Relaxed structures: Fm-3m KCl(100) on Pm-3m BaSnO3(100)

4 cells of KCl(100) on 5 of BaSnO3(100), with [01-1] along [012]; the film is strained by +4.5% and +4.5% in the plane and −1.1% along its normal. The learned potential PET-MAD placed the film on the substrate, for up to three pairs of terminations. DFT then relaxed up to 6 Å on each side of the interface, with the rest of the substrate held and the rest of the film rigid, and the same atoms of each slab alone.

The interface (25 Ba, 24 Cl, 24 K, 75 O and 25 Sn atoms), relaxed in r2SCAN+rVV10:
173
Lattice="4.1233 8.2465 0 -8.2465 4.1233 0 0 0 50.4" pbc="T T F"
O -2.065 2.06 7.023
O -6.188 6.183 7.023
O -2.065 6.183 7.023
O 2.059 6.183 7.023
O -2.065 10.307 7.023
Ba -8.245 4.122 7.147
Ba -4.122 4.122 7.147
Ba 0.001 4.122 7.147
Ba -4.122 8.245 7.147
Ba 0.001 8.245 7.147
Sn -2.063 2.059 9.062
O 0 2.06 9.083
O -6.184 4.122 9.083
O -2.061 4.122 9.083
Sn -6.186 6.183 9.062
O -4.123 6.183 9.083
Sn -2.063 6.183 9.062
O 0 6.183 9.083
Sn 2.061 6.183 9.062
O -6.184 8.245 9.083
O -2.061 8.245 9.083
O 2.062 8.245 9.083
O -4.123 10.307 9.083
Sn -2.063 10.306 9.062
O 0 10.307 9.083
O -2.063 2.062 11.132
O -6.186 6.185 11.132
O -2.063 6.185 11.132
O 2.061 6.185 11.132
O -2.063 10.309 11.132
Ba -4.126 4.12 11.161
Ba -0.003 4.12 11.161
Ba -4.126 8.244 11.161
Ba -0.002 8.244 11.161
Ba 4.121 8.244 11.161
O -4.123 2.062 13.196
Sn -2.062 2.062 13.196
O 0 2.062 13.196
O -6.185 4.123 13.196
O -2.062 4.123 13.196
O 2.062 4.123 13.196
Sn -6.185 6.185 13.196
O -4.123 6.185 13.196
Sn -2.062 6.185 13.196
O 0 6.185 13.196
Sn 2.062 6.185 13.196
O -2.062 8.247 13.196
O 2.062 8.246 13.196
O -4.123 10.308 13.196
Sn -2.062 10.308 13.196
Ba 0 0 15.257
O -2.062 2.062 15.257
Ba -4.123 4.123 15.257
Ba 0 4.123 15.257
O -6.185 6.185 15.257
O -2.062 6.185 15.257
O 2.062 6.185 15.257
Ba -4.123 8.246 15.257
Ba 0 8.246 15.257
O -2.062 10.308 15.257
O -4.123 2.062 17.319
Sn -2.062 2.062 17.319
O 0 2.062 17.319
O -6.185 4.123 17.319
O -2.062 4.123 17.319
O 2.062 4.123 17.319
Sn -6.185 6.185 17.319
O -4.123 6.185 17.319
Sn -2.062 6.185 17.319
O 0 6.185 17.319
Sn 2.062 6.185 17.319
O -2.062 8.247 17.319
O 2.062 8.246 17.319
O -4.123 10.308 17.319
Sn -2.062 10.308 17.319
Ba 0 0 19.381
O -2.062 2.062 19.381
Ba -4.123 4.123 19.381
Ba 0 4.123 19.381
O -6.185 6.185 19.381
O -2.062 6.185 19.381
O 2.062 6.185 19.381
Ba -4.123 8.246 19.381
Ba 0 8.246 19.381
O -2.062 10.308 19.381
O -4.12 2.062 21.439
Sn -2.058 2.059 21.444
O 0 2.054 21.441
O -6.184 4.124 21.444
O -2.053 4.124 21.44
O 2.056 4.124 21.406
Sn -6.184 6.186 21.416
O -4.121 6.178 21.418
Sn -2.069 6.187 21.438
O -0.01 6.192 21.448
Sn 2.055 6.178 21.446
O -2.073 8.249 21.445
Sn -2.061 10.311 21.444
O 2.06 8.24 21.465
O -4.125 10.31 21.455
O -6.15 6.239 23.447
O -2.064 2.092 23.507
Ba -4.106 4.095 23.517
Ba -0.019 4.141 23.517
O 2.039 6.106 23.513
O -2.099 6.18 23.513
Ba 4.102 8.227 23.531
Ba -4.109 8.264 23.515
Ba -0.009 8.25 23.538
O -2.041 10.309 23.509
Sn -6.2 6.178 25.429
O 2.012 8.24 25.43
O 0.019 2.116 25.515
O -6.143 4.159 25.5
O -4.126 10.249 25.453
Sn -2.057 2.034 25.56
O -4.135 2.07 25.574
O -2.078 4.123 25.584
Sn -2.062 6.183 25.552
O 0.003 6.155 25.574
Sn 2.078 6.199 25.57
O -2.064 8.237 25.581
Sn -2.081 10.327 25.564
O -4.158 6.191 25.671
O -6.182 8.206 25.702
K 0.014 4.067 27.531
K -4.162 4.17 27.53
K -4.144 8.252 27.587
K -0.017 8.258 27.579
Cl -2.01 1.98 28.098
Cl 2.112 6.247 28.138
Cl -2.139 10.416 28.104
Cl -2.047 6.167 28.165
Cl -5.728 5.869 30.338
K -0.71 0.529 30.701
K -4.827 2.646 30.976
Cl -1.608 3.782 31.043
K 1.391 4.89 31.021
Cl 0.296 7.929 30.957
K -2.688 6.804 31.068
Cl -3.813 9.781 31.075
Cl -0.672 0.64 34.053
Cl -4.796 2.702 34.053
K -1.703 3.733 34.053
Cl 1.389 4.763 34.053
K -5.826 5.794 34.053
Cl -2.734 6.825 34.053
K 0.359 7.856 34.053
K -3.765 9.918 34.053
K -0.672 0.64 37.138
K -4.796 2.702 37.138
Cl -1.703 3.733 37.138
K 1.389 4.763 37.138
Cl -5.826 5.794 37.138
K -2.734 6.825 37.138
Cl 0.359 7.856 37.138
Cl -3.765 9.918 37.138
Cl -0.68 0.638 40.23
Cl -4.803 2.7 40.23
K -1.692 3.741 40.234
Cl 1.382 4.761 40.23
K -5.815 5.803 40.234
Cl -2.742 6.823 40.23
K 0.37 7.865 40.234
K -3.753 9.926 40.234
K -0.673 0.641 43.296
K -4.796 2.703 43.296
Cl -1.705 3.731 43.322
K 1.389 4.764 43.296
Cl -5.828 5.792 43.322
K -2.734 6.826 43.296
Cl 0.357 7.854 43.322
Cl -3.766 9.916 43.322

The strained slab of Fm-3m KCl(100) alone (24 Cl and 24 K atoms), relaxed in r2SCAN+rVV10:
48
Lattice="4.1233 8.2465 0 -8.2465 4.1233 0 0 0 28.8" pbc="T T F"
Cl -0.72 0.629 6.67
Cl -4.842 2.7 6.675
K -1.751 3.743 6.704
Cl 1.344 4.754 6.671
K -5.866 5.792 6.706
Cl -2.775 6.825 6.678
K 0.332 7.867 6.708
K -3.81 9.903 6.706
K -0.711 0.627 9.757
K -4.843 2.67 9.759
Cl -1.747 3.713 9.762
K 1.34 4.744 9.759
Cl -5.876 5.776 9.77
K -2.78 6.809 9.759
Cl 0.31 7.835 9.768
Cl -3.814 9.905 9.762
Cl -0.718 0.621 12.861
Cl -4.841 2.682 12.861
K -1.749 3.713 12.861
Cl 1.344 4.744 12.861
K -5.872 5.775 12.861
Cl -2.78 6.806 12.861
K 0.313 7.836 12.861
K -3.81 9.898 12.861
K -0.718 0.621 15.947
K -4.841 2.682 15.947
Cl -1.749 3.713 15.947
K 1.344 4.744 15.947
Cl -5.872 5.775 15.947
K -2.78 6.806 15.947
Cl 0.313 7.836 15.947
Cl -3.81 9.898 15.947
Cl -0.726 0.619 19.038
Cl -4.849 2.68 19.038
K -1.737 3.722 19.042
Cl 1.336 4.742 19.038
K -5.861 5.784 19.042
Cl -2.787 6.803 19.038
K 0.324 7.845 19.042
K -3.799 9.907 19.042
K -0.718 0.621 22.105
K -4.841 2.683 22.105
Cl -1.75 3.711 22.131
K 1.343 4.745 22.105
Cl -5.874 5.773 22.131
K -2.78 6.806 22.105
Cl 0.311 7.835 22.131
Cl -3.812 9.896 22.131

The interface (25 Ba, 24 Cl, 24 K, 75 O and 25 Sn atoms), relaxed in r2SCAN+rVV10:
173
Lattice="4.1233 8.2465 0 -8.2465 4.1233 0 0 0 50.4" pbc="T T F"
Sn -2.063 2.06 6.79
O -0.001 2.059 6.772
O -6.182 4.122 6.772
O -2.059 4.122 6.772
Sn -6.187 6.184 6.79
O -4.124 6.182 6.772
Sn -2.063 6.184 6.79
O -0.001 6.182 6.772
Sn 2.06 6.184 6.79
O -6.182 8.245 6.772
O -2.059 8.245 6.772
O 2.064 8.245 6.772
O -4.124 10.306 6.772
Sn -2.063 10.307 6.79
O -0.001 10.306 6.772
O -2.062 2.061 8.816
Ba -4.125 4.12 8.763
Ba -0.002 4.12 8.763
O -6.185 6.184 8.816
O -2.062 6.184 8.816
O 2.062 6.184 8.816
Ba -4.125 8.243 8.763
Ba -0.002 8.243 8.763
Ba 4.122 8.243 8.763
O -2.062 10.307 8.816
O -4.123 2.061 10.873
Sn -2.061 2.06 10.878
O 0.001 2.061 10.873
O -6.183 4.122 10.873
O -2.059 4.122 10.873
Sn -6.184 6.183 10.878
O -4.123 6.184 10.873
Sn -2.061 6.183 10.878
O 0.001 6.184 10.873
Sn 2.062 6.183 10.878
O -6.183 8.245 10.873
O -2.059 8.245 10.873
O 2.064 8.245 10.873
O -4.122 10.308 10.873
Sn -2.061 10.306 10.878
Ba 0 0 12.933
O -2.062 2.062 12.933
Ba -4.123 4.123 12.933
Ba 0 4.123 12.933
O -6.185 6.185 12.933
O -2.062 6.185 12.933
O 2.062 6.185 12.933
Ba -4.123 8.246 12.933
Ba 0 8.246 12.933
O -2.062 10.308 12.933
O -4.123 2.062 14.995
Sn -2.062 2.062 14.995
O 0 2.062 14.995
O -6.185 4.123 14.995
O -2.062 4.123 14.995
O 2.062 4.123 14.995
Sn -6.185 6.185 14.995
O -4.123 6.185 14.995
Sn -2.062 6.185 14.995
O 0 6.185 14.995
Sn 2.062 6.185 14.995
O -2.062 8.247 14.995
O 2.062 8.246 14.995
O -4.123 10.308 14.995
Sn -2.062 10.308 14.995
Ba 0 0 17.056
O -2.062 2.062 17.056
Ba -4.123 4.123 17.056
Ba 0 4.123 17.056
O -6.185 6.185 17.056
O -2.062 6.185 17.056
O 2.062 6.185 17.056
Ba -4.123 8.246 17.056
Ba 0 8.246 17.056
O -2.062 10.308 17.056
O -4.123 2.062 19.118
Sn -2.062 2.062 19.118
O 0 2.062 19.118
O -6.185 4.123 19.118
O -2.062 4.123 19.118
O 2.062 4.123 19.118
Sn -6.185 6.185 19.118
O -4.123 6.185 19.118
Sn -2.062 6.185 19.118
O 0 6.185 19.118
Sn 2.062 6.185 19.118
O -2.062 8.247 19.118
O 2.062 8.246 19.118
O -4.123 10.308 19.118
Sn -2.062 10.308 19.118
Ba -0.01 0.006 21.157
O -2.05 2.054 21.181
Ba -4.116 4.134 21.156
Ba -0.002 4.121 21.159
O -6.181 6.197 21.175
O -2.066 6.185 21.184
O 2.057 6.196 21.18
Ba -4.126 8.239 21.16
Ba 0.007 8.241 21.16
O -2.067 10.297 21.16
O -0.025 2.049 23.236
O -6.182 4.139 23.15
O -2.065 4.138 23.233
O 0.014 6.198 23.227
O -6.185 8.225 23.199
O -2.059 8.25 23.226
O -4.125 10.305 23.203
Sn -2.054 10.325 23.209
O 0.007 10.294 23.169
Sn -2.076 2.075 23.27
Sn -6.199 6.181 23.26
O -4.114 6.198 23.278
Sn -2.04 6.19 23.274
Sn 2.063 6.157 23.265
O 2.061 8.238 23.291
Ba 4.066 8.177 25.144
Ba 0.019 4.085 25.16
Ba -4.193 4.18 25.153
Ba -4.02 8.253 25.158
Ba 0.01 8.308 25.166
O -2.038 10.381 25.211
O -2.155 2.108 25.324
O -6.251 6.127 25.303
O 2.119 6.065 25.309
O -1.982 6.246 25.331
K -2.864 2.494 28.077
K -1.447 6.513 28.062
Cl -4.148 5.306 28.236
Cl 2.336 8.012 28.179
K -5.5 9.212 28.196
Cl -2.401 9.388 28.193
Cl -0.019 3.75 28.323
K -7.077 4.995 28.278
Cl -3.12 2.573 31.233
Cl -1.053 6.693 31.222
Cl -5.252 8.785 31.249
K -2.11 9.775 31.217
Cl -7.228 4.681 31.283
K -4.133 5.682 31.289
K 2.026 7.783 31.275
K -0.065 3.642 31.354
K -3.127 2.591 34.358
Cl -0.034 3.622 34.358
K -7.25 4.652 34.358
Cl -4.157 5.683 34.358
K -1.065 6.714 34.358
Cl 2.027 7.745 34.358
K -5.188 8.776 34.358
Cl -2.096 9.807 34.358
Cl -3.127 2.591 37.443
K -0.034 3.622 37.443
Cl -7.25 4.652 37.443
K -4.157 5.683 37.443
Cl -1.065 6.714 37.443
K 2.027 7.745 37.443
Cl -5.188 8.776 37.443
K -2.096 9.807 37.443
K -3.115 2.6 40.539
Cl -0.042 3.62 40.535
K -7.239 4.661 40.539
Cl -4.165 5.681 40.535
K -1.054 6.723 40.539
Cl 2.02 7.743 40.535
K -5.177 8.785 40.539
Cl -2.103 9.805 40.535
Cl -3.128 2.589 43.627
K -0.035 3.623 43.601
Cl -7.252 4.651 43.627
K -4.158 5.684 43.601
Cl -1.067 6.712 43.627
K 2.027 7.746 43.601
Cl -5.19 8.774 43.627
K -2.096 9.807 43.601
